Cu3CSe (Amm2)

The formula and the starting structure were drawn at random, so another structure may well be more stable.

PBE: plane-wave DFT (VASP), gave the structure
PET-MAD-S 1.6: machine-learned potential, relaxed for itself

Computing times, on virtual CPUs of a shared server
Method | k-points | One run
PBE (VASP) | 9×9×9 | 2.6 min on 1 CPU
PET-MAD-S 1.6 | n/a | under 1 s on 1 CPU
One run is the wall time to compute the 5-atom cell from scratch, at fixed geometry with those k-points, plus any analysis of its bands, orbitals and charges, which differs between methods.

A machine-learned potential finds that this structure, once disturbed, distorts and gains at least 16 meV per atom. The density of states is a broadened average over interpolated bands, and can be 20% or more from the value at the Fermi level itself. The formation energy's elemental references include diamond-cubic C. The k-mesh alone can make changes of about 3% in the density of states, so its trend here is hardly resolved.

Formation energy (eV/atom): PBE gives 0.524, PET-MAD-S 1.6 gives 0.505
Volume per atom (Å³): PBE gives 13.05, PET-MAD-S 1.6 gives 12.60
Density of states at E_F (states/eV per atom): PBE gives 0.50

It has no band gap in PBE, and the states at the Fermi level are mainly Cu d and Se p.

At 0 K, PET-MAD-S 1.6 finds almost no stiffness against one strain. In PBE it is unstable against its elements.

data_Cu3CSe
_symmetry_space_group_name_H-M 'Amm2'
_symmetry_Int_Tables_number 38
_cell_length_a 3.985
_cell_length_b 6.134
_cell_length_c 5.338
_cell_angle_alpha 90
_cell_angle_beta 90
_cell_angle_gamma 90
loop_
_atom_site_label
_atom_site_fract_x
_atom_site_fract_y
_atom_site_fract_z
C1 0.5 0 0.1074
Cu1 0.5 0.2799 0.3156
Cu2 0 0 0.157
Se1 0 0 0.6219